Relaxed structures: amorphous La50Ta24Hf21Pb5 oxide

A learned potential made each cell by melting and quenching, and DFT then relaxed it at 0 K.

A cell of the glass, with its volume free (Hf8La18O65Pb2Ta8), relaxed in r2SCAN+rVV10:
101
Lattice="11.3761 0 0 0 11.3761 0 0 0 11.3761" pbc="T T T"
O 4.334 10.521 0.036
O 9.769 0.848 0.25
Ta 8.48 5.692 0.3
O 4.345 4.62 0.427
O 9.439 4.097 0.642
O 3.94 7.863 0.738
O 7.582 9.057 0.72
O 6.857 2.83 1.079
O 6.862 6.023 1.258
O 2.088 3.317 1.355
O 10.173 9.615 1.477
La 5.219 0.956 1.624
O 9.361 6.892 1.642
Hf 3.328 9.623 1.677
Hf 5.733 4.379 1.944
La 2.657 5.76 1.88
Ta 10.95 7.833 1.876
La 0.304 11.373 1.865
O 2.659 0.17 2.004
O 1.319 9.041 2.202
O 0.527 6.249 2.483
O 5.175 10.058 2.61
La 8.976 2.758 2.719
La 6.541 7.956 2.721
O 4.615 2.974 2.793
O 4.791 5.952 3.05
O 7.182 1.138 3.258
O 9.811 0.408 3.476
La 2.481 2.279 3.508
O 0.043 2.378 3.508
O 8.021 9.565 3.693
O 6.857 4.066 3.775
O 3.242 9.092 3.785
O 10.883 8.143 3.883
O 9.45 4.531 4.013
O 4.352 0.834 4.151
O 2.282 4.551 4.307
O 7.848 7.026 4.262
Hf 1.341 8.911 4.367
Ta 8.161 11.236 4.382
O 0.768 10.875 4.63
La 0.092 5.274 4.719
Hf 4.679 10.307 4.713
Hf 10.956 1.232 5.096
La 5.866 2.252 5.081
Hf 7.889 5.282 5.079
La 4.065 5.86 5.249
O 1.805 7.122 5.344
O 5.461 8.513 5.311
O 8.917 1.804 5.456
O 6.471 11.231 5.527
La 9.245 8.348 5.63
O 1.692 1.536 5.659
O 9.077 10.646 5.977
O 11.017 3.181 6.329
O 4.282 3.651 6.31
O 9.407 6.038 6.298
O 3.415 10.61 6.295
O 1.076 9.178 6.419
O 6.302 6.101 6.464
O 7.692 3.795 6.665
Ta 1.62 11.149 6.733
O 11.194 0.525 7.083
Ta 9.306 2.909 7.16
La 2.07 3.3 7.276
Hf 5.7 8.022 7.256
O 1.282 5.643 7.448
O 3.667 7.244 7.361
Ta 1.683 7.49 7.377
O 7.684 8.478 7.432
La 7.496 10.987 7.826
O 2.289 1.136 8.091
O 5.77 1.41 8.054
Pb 5.538 3.636 8.256
O 8.999 1.483 8.395
La 8.07 6.05 8.365
O 11.347 7.814 8.36
O 5.432 9.743 8.406
O 1.367 10.341 8.588
O 9.569 4.009 8.684
O 3.447 4.09 9.126
La 4.064 0.211 9.204
O 5.938 7.088 9.154
O 2.212 7.974 9.327
La 0.05 0.809 9.439
Pb 0.036 5.511 9.789
O 10.122 9.866 9.791
La 3.867 6.328 9.949
Ta 0.579 8.998 9.916
O 1.166 2.828 9.963
O 7.455 4.733 10.326
O 9.157 6.763 10.3
O 7.383 11.157 10.324
La 8.175 2.515 10.535
La 5.893 8.989 10.688
O 3.964 1.925 10.904
Ta 2.726 3.376 10.965
O 2.011 5.34 10.991
O 1.006 10.501 11.071
Hf 8.957 10.34 11.35
O 0.277 7.752 11.374

A cell of the glass, with its volume free (Hf7La17O64Pb2Ta9), relaxed in r2SCAN+rVV10:
99
Lattice="11.4394 0 0 0 11.4394 0 0 0 11.4394" pbc="T T T"
O 4.919 4.534 0.09
Pb 8.828 10.274 0.057
O 3.603 8.458 0.217
La 0.993 11.394 0.381
Ta 3.03 3.354 0.492
La 10.498 4.037 0.506
Hf 4.517 6.522 0.669
O 6.567 0.545 1.024
O 1.488 2.4 0.952
La 6.344 3.113 1.113
La 8.178 6.68 1.068
O 2.731 5.27 1.176
La 0.878 7.024 1.246
O 3.165 11.257 1.33
O 9.893 2.019 1.403
O 1.256 9.276 1.471
O 8.262 4.28 1.592
O 10.339 10.874 1.658
O 10.476 5.871 1.912
O 5.849 6.011 2.132
Hf 3.165 9.31 2.075
O 7.695 9.412 2.063
O 4.102 3.068 2.215
O 3.738 7.407 2.559
O 5.168 9.841 2.568
Ta 6.65 11.023 2.583
Ta 10.096 0.951 2.859
O 8.353 0.122 3.517
O 0.432 0.985 3.47
La 3.213 1.113 3.49
La 3.49 4.944 3.519
O 1.386 6.413 3.509
O 8.24 7.027 3.458
O 5.763 0.819 3.78
La 5.94 7.746 3.778
Pb 9.398 8.948 3.796
La 8.885 4.844 3.859
O 2.565 10.09 3.919
O 9.61 2.352 4.241
O 2.415 3.061 4.341
O 6.689 3.872 4.604
O 11.003 4.84 4.81
La 7.453 1.732 5.195
O 4.917 6.104 5.151
Ta 0.613 6.362 5.154
La 0.46 2.617 5.332
O 4.714 9.258 5.351
O 10.576 7.529 5.526
O 7.859 8.732 5.628
O 2.253 7.84 5.716
Ta 2.943 9.736 5.746
O 2.795 0.343 5.88
O 1.746 5.188 6.147
Hf 6.166 4.81 6.303
O 8.017 5.703 6.276
Hf 3.429 6.4 6.737
Hf 8.905 7.458 6.811
O 6.949 0.387 6.936
O 4.244 4.565 7.088
O 10.65 0.166 7.194
O 6.785 3.078 7.239
O 10.536 3.197 7.227
La 6.17 9.681 7.292
O 1.375 9.888 7.273
O 4.823 7.494 7.617
O 3.821 10.182 7.561
O 1.304 1.861 7.938
Hf 2.968 0.578 7.957
O 10.194 6.166 8.037
O 9.92 8.841 8.1
O 2.177 6.628 8.272
O 7.554 7.84 8.325
Ta 11.289 10.103 8.32
Ta 10.769 1.708 8.438
O 4.727 1.391 8.487
O 6.451 5.435 8.519
Ta 6.894 1.408 8.612
O 8.811 1.702 8.594
La 8.629 4.341 8.612
La 0.984 4.694 8.614
La 4.748 3.855 9.277
Ta 5.938 7.208 9.328
La 2.897 8.535 9.344
O 5.345 9.058 9.532
O 6.788 11.308 9.608
O 11.095 0.088 9.708
O 10.837 3.094 9.818
Hf 10.386 7.255 9.782
O 0.458 8.885 9.754
O 2.592 11.157 9.77
O 6.834 2.809 10.006
O 4.253 6.451 9.97
O 2.509 3.87 10.136
O 9.136 5.67 10.48
O 0.366 6.089 10.53
La 4.742 11.203 10.872
O 4.25 2.064 11.201
O 6.348 7.198 11.198
O 9.691 8.209 11.407

A cell of the glass, with its volume free (Hf7La18O63Pb2Ta8), relaxed in r2SCAN+rVV10:
98
Lattice="11.3813 0 0 0 11.3813 0 0 0 11.3813" pbc="T T T"
O 3.131 0.094 0.148
La 0.891 1.759 0.12
La 6.482 5.01 0.059
Ta 6.449 9.422 0.085
O 10.23 8.408 0.441
La 8.14 1.524 0.479
O 2.45 8.234 0.471
O 6.176 2.652 0.646
O 5.877 -0.001 0.666
O 0.065 5.575 0.811
O 3.399 2.555 0.988
O 8.694 5.415 1.007
O 10.18 2.895 1.089
O 10.631 11.127 1.433
La 3.276 6.493 1.876
O 6.26 8.957 1.87
O 5.65 6.14 1.995
La 9.976 6.859 2.344
Pb 1.341 10.077 2.306
O 1.073 2.567 2.529
O 8.614 1.545 2.75
Ta 3.099 2.549 2.782
Hf 10.398 2.795 3.083
La 4.984 10.699 3.059
O 2.732 0.587 3.156
O 10.795 8.933 3.237
O 3.031 4.39 3.267
O 4.365 8.018 3.295
O 4.802 1.991 3.54
O 10.524 4.746 3.466
Ta 6.265 7.144 3.483
O 8.063 7.762 3.591
La 9.414 10.922 3.555
O 1.818 7.58 3.904
O 6.955 10.911 4.121
O 10.831 1.157 4.298
O 6.677 5.588 4.51
O 1.077 10.279 4.638
La 6.889 1.891 4.773
O 8.982 3.087 4.787
La 1.328 5.165 4.816
O 10.725 6.822 4.931
Ta 0.235 8.51 4.982
O 5.793 7.995 5.236
Hf 3.513 8.173 5.194
Pb 2.363 0.521 5.348
O 3.917 10.194 5.252
La 9.014 5.306 5.421
O 0.455 3.199 5.78
O 3.411 6.203 5.81
La 7.849 9.1 5.795
O 8.624 0.611 6.058
Hf 10.23 1.951 6.056
O 10.278 9.369 6.076
O 1.627 8.354 6.398
O 5.37 1.077 6.577
La 5.705 6.031 6.827
O 8.058 6.993 6.811
O 6.501 3.628 7.026
O 1.023 5.672 7.027
O 4.133 8.147 7.244
O 9.573 3.608 7.394
O 11.013 0.907 7.598
O 3.609 3.249 7.71
La 4.859 10.29 7.728
Hf 2.533 6.809 7.776
La 0.666 10.126 7.942
Ta 5.231 2.349 7.967
O 7.25 9.61 7.963
La 0.761 3.637 8.141
La 8.705 0.07 8.393
O 4.17 5.79 8.538
Hf 7.98 3.729 8.574
O 2.763 10.656 8.648
O 7.282 1.857 8.77
O 7.147 5.504 8.979
La 8.426 7.527 9.098
O 1.907 8.252 9.083
O 4.881 0.916 9.25
O 10.102 9.417 9.214
O 1.856 5.49 9.421
O 5.226 3.442 9.773
Ta 3.494 4.419 9.762
O 10.059 5.859 9.814
O 2.398 2.865 10.002
O 11.165 3.338 10.196
O 4.886 9.477 10.312
O 9.957 0.625 10.375
O 8.415 3.591 10.533
Hf 2.868 9.782 10.499
La 0.572 7.216 10.595
O 0.777 10.284 10.654
O 6.944 7.708 10.877
Ta 10.281 10.21 11.104
O 8.159 10.268 11.097
Hf 4.73 1.473 11.193
Ta 10.067 4.544 11.259
O 3.95 5.235 11.376

A cell of the glass, with its volume free (Hf7La17O63PbTa9), relaxed in r2SCAN+rVV10:
97
Lattice="11.3428 0 0 0 11.3428 0 0 0 11.3428" pbc="T T T"
O 8.635 2.373 0.038
O 2.143 6.388 0.256
Hf 8.128 0.382 0.659
O 0.907 3.639 0.747
O 1.388 9.499 0.728
O 0.934 1.005 0.768
Ta 7.257 8.665 0.806
O 9.752 5.283 0.889
La 3.52 8.19 0.94
O 3.778 10.569 1.055
O 6.194 0.859 1.156
O 6.172 5.464 1.625
La 10.264 2.852 1.81
O 8.112 7.279 1.775
Pb 5.453 3.32 1.878
O 0.113 7.117 2.017
Hf 1.865 10.997 2.044
O 7.523 10.126 2.119
O 9.43 0.707 2.166
O 5.734 8.178 2.22
La 1.721 5.231 2.329
O 3.119 1.249 2.539
Hf 9.73 6.359 2.628
O 7.718 3.104 2.854
La 5.342 10.81 2.898
O 2.863 7.177 2.982
O 3.587 3.927 3.184
Ta 6.489 6.539 3.187
O 0.332 10.399 3.246
O 10.574 4.699 3.337
O 2.927 10.035 3.654
O 1.165 2.908 3.825
La 9.474 10.423 3.914
O 8.128 5.808 3.953
La 1.05 8.177 4.016
Ta 2.958 2.354 4.1
O 9.904 7.97 4.074
O 5.379 5.762 4.414
O 7.478 0.571 4.488
Ta 8.043 2.36 4.494
O 4.413 0.865 4.727
O 1.213 5.639 4.739
O 6.941 7.978 4.67
O 9.885 2.456 4.75
Hf 11.316 4.015 5.149
O 5.024 9.912 5.418
Ta 3.13 10.815 5.422
O 1.997 0.961 5.466
La 3.365 5.552 5.567
O 3.704 3.168 5.67
O 6.931 2.93 5.873
La 9.007 6.857 5.96
Ta 6.131 8.541 6.248
O 2.073 9.243 6.212
O 10.607 10.218 6.423
O 11.264 7.463 6.497
O 10.067 4.891 6.553
O 7.558 9.753 6.587
La 6.13 0.589 6.687
O 4.333 7.639 6.706
O 1.033 3.669 6.809
O 3.645 11.047 7.328
Ta 0.277 9.031 7.358
O 6.942 7.174 7.509
La 2.731 2.221 7.639
La 5.965 4.13 7.686
O 3.743 4.671 7.734
O 8.27 0.932 7.792
Hf 3.524 9.03 7.95
O 5.576 9.418 8.246
O 5.061 2.013 8.251
Hf 11.169 4.554 8.314
O 1.703 9.419 8.742
O 10.33 2.777 8.855
La 8.422 10.067 8.85
O 1.055 6.037 8.966
O 10.525 8.912 8.974
O 7.571 3.453 9.183
Ta 8.75 1.94 9.34
Hf 5.951 7.593 9.369
O 1.548 3.426 9.484
O 9.827 5.543 9.48
O 3.871 7.783 9.545
O 5.691 5.65 9.683
La 3.172 5.387 9.797
O 2.363 0.883 9.866
O 7.143 0.435 10.061
O 9.748 0.365 10.113
La 0.503 10.71 10.353
O 7.653 7.502 10.466
La 4.894 0.511 10.573
La 11.232 6.892 10.799
La 7.923 5.07 10.887
Ta 1.935 2.419 11.047
O 5.724 9.021 11.023
O 3.712 2.914 11.275
O 8.596 9.779 11.31

A cell of the glass, with its volume free (Hf8La18O65Pb2Ta8), relaxed in r2SCAN+rVV10:
101
Lattice="11.5725 0 0 0 11.5725 0 0 0 11.5725" pbc="T T T"
O 3.13 4.884 0.119
O 6.492 7.982 0.266
O 7.247 5.357 0.922
Ta 2.463 6.641 0.909
La 11.026 11.332 0.858
Hf 5.303 4.885 0.967
La 5.047 1.184 1.138
O 2.677 1.445 1.101
La 9.302 4.21 1.308
Hf 8.21 7.352 1.303
O 9.098 9.188 1.348
La 1.279 3.389 1.442
O 5.992 10.683 1.45
O 2.245 8.373 1.625
O 4.238 6.385 1.89
O 1.461 5.764 2.304
La 4.93 8.831 2.323
O 5.25 3.642 2.441
O 9.532 6.329 2.47
O 0.07 1.493 2.616
O 8.69 2.269 2.555
O 0.255 10.27 2.776
O 3.059 10.47 2.813
O 7.109 7.616 2.981
O 10.834 3.982 3.17
Ta 1.784 9.155 3.403
O 2.375 3.233 3.459
Pb 9.892 9.419 3.64
La 2.293 0.938 3.679
Ta 10.135 1.99 3.697
O 0.262 7.884 3.745
O 4.846 1.013 3.771
Hf 11.12 6.026 3.829
O 3.165 7.922 4.017
La 3.377 5.264 4.056
O 9.749 0.192 4.197
La 6.317 3.113 4.446
O 5.35 9.781 4.423
O 8.122 4.507 4.527
Hf 7.566 6.456 4.544
O 5.719 5.611 4.689
O 9.611 6.543 5.173
O 1.838 10.039 5.237
Ta 5.412 11.464 5.221
O 6.975 0.893 5.502
O 9.916 2.442 5.538
O 0.534 5.546 5.527
O 4.396 3.613 5.805
O 1.32 1.098 5.884
O 3.177 6.329 6.225
O 6.958 7.402 6.218
La 3.829 8.643 6.16
O 3.899 0.334 6.332
La 9.635 4.502 6.501
La 9.128 0.395 6.653
O 5.772 10.212 6.912
Ta 1.474 11.093 6.943
La 2.856 2.525 7.088
La 5.375 5.465 7.105
O 11.276 10.654 7.233
Hf 1.612 5.614 7.273
Pb 10.509 8.425 7.4
O 8.661 9.633 7.434
O 0.868 3.788 7.561
O 7.542 4.516 7.553
Hf 6.922 8.739 7.716
O 2.393 9.567 7.804
O 4.866 7.684 8.106
O 7.458 0.744 8.336
O 3.251 4.851 8.411
O 1.975 0.59 8.542
O 9.773 1.831 8.487
O 0.889 6.669 8.73
La 5.228 0.201 8.777
O 4.702 2.657 8.753
O 10.131 5.326 8.888
O 7.261 7.266 9.116
La 11.386 3.102 9.549
O 6.063 9.583 9.564
O 10.771 8.295 9.74
La 7.774 5.133 9.754
Ta 8.395 1.401 9.875
La 1.711 8.801 9.912
Ta 3.921 3.892 9.967
O 2.318 2.857 10.109
Hf 5.376 7.646 10.085
O 5.317 5.529 10.174
Ta 10.939 6.433 10.263
O 9.321 0.034 10.735
O 4.006 0.125 10.713
O 8.763 3.097 10.702
Hf 2.161 0.824 10.761
O 6.766 0.908 10.829
O 3.566 7.704 10.996
O 1.171 10.678 11.095
O 9.288 6.517 11.248
O 0.267 1.67 11.346
O 5.168 3.237 11.341
O 11.255 4.678 11.34
O 0.95 6.948 11.32
La 7.433 10.215 11.409

A cell of the glass, with its volume free (Hf7La17O64Pb2Ta9), relaxed in r2SCAN+rVV10:
99
Lattice="11.3469 0 0 0 11.3469 0 0 0 11.3469" pbc="T T T"
Hf 5.522 1.736 0.041
O 4.221 6.697 0.016
Ta 8.027 3.745 0.19
O 1.371 2.57 0.422
La 10.148 0.806 0.628
O 9.778 3.391 0.78
La 0.29 4.789 0.977
Pb 2.463 0.548 1.14
La 8.333 7.785 1.057
La 4.596 9.215 1.086
O 5.264 0.104 1.204
O 10.734 7.335 1.281
O 9.645 9.83 1.383
La 5.328 5.242 1.567
Ta 0.227 9.053 1.73
O 4.626 2.824 1.942
O 7.237 3.703 1.929
O 0.483 11.128 1.976
O 2.116 8.751 2.061
O 3.086 4.785 2.715
O 7.236 6.374 2.693
O 7.054 9.102 2.763
Pb 6.632 1.313 2.903
O 4.77 7.399 2.877
O 9.448 1.101 2.994
O 10.977 4.815 3.227
O 2.358 1.588 3.278
Ta 3.512 3.073 3.507
O 11.042 9.011 3.628
La 8.958 10.238 3.64
La 8.381 4.657 3.791
La 2.644 7.042 3.849
La 0.175 1.402 4.029
Hf 6.369 7.746 4.087
O 4.753 1.451 4.302
O 7.363 0.359 4.854
O 1.636 3.664 4.921
O 7.271 2.986 4.972
O 10.108 3.127 5.093
O 4.386 3.715 5.078
Ta 0.066 4.8 5.112
O 9.651 5.934 5.294
O 0.87 6.472 5.328
O 5.318 9.034 5.349
La 3.282 11.014 5.3
O 6.981 6.203 5.386
O 8.17 8.527 5.39
O 2.426 8.851 5.416
O 1.141 0.136 5.686
O 9.87 0.081 5.81
Hf 8.75 1.747 5.786
O 3.661 6.32 5.811
Hf 5.671 2.293 6.029
La 0.191 8.908 5.962
Ta 8.495 6.865 6.494
La 6.871 10.337 6.564
O 4.863 0.571 6.858
La 3.135 4.456 6.946
O 11.299 4.601 7.125
O 7.281 1.461 7.214
La 4.008 8.096 7.189
O 9.997 7.649 7.377
O 5.279 3.556 7.534
O 9.566 2.272 7.636
O 8.591 5.191 7.655
O 2.893 10.361 7.839
La 0.07 0.685 7.85
O 7.093 7.513 7.996
O 2.665 1.883 8.142
O 0.272 9.695 8.279
Ta 10.054 4.073 8.465
O 5.482 9.649 8.487
O 4.266 6.064 8.56
O 7.951 10.485 8.747
Hf 4.185 0.268 8.805
La 6.443 5.019 8.857
O 2.277 7.787 9.076
Hf 8.034 1.289 9.162
O 0.228 2.895 9.177
Ta 7.139 8.903 9.367
O 8.306 3.391 9.522
O 6 0.898 9.584
La 10.899 7.562 9.636
Hf 1.826 9.855 9.606
O 2.614 4.346 9.689
O 9.789 0.657 9.756
Ta 1.966 2.494 9.872
O 10.425 5.204 9.912
O 1.367 0.491 9.973
Ta 2.978 6.268 10.062
O 8.775 8.204 10.116
O 3.641 10.242 10.423
O 3.737 1.691 10.47
O 5.925 3.73 10.923
O 1.379 6.315 11.035
O 6.392 8.677 11.08
O 0.616 9.262 11.105
O 7.681 1.689 11.333
O 7.711 5.591 11.26
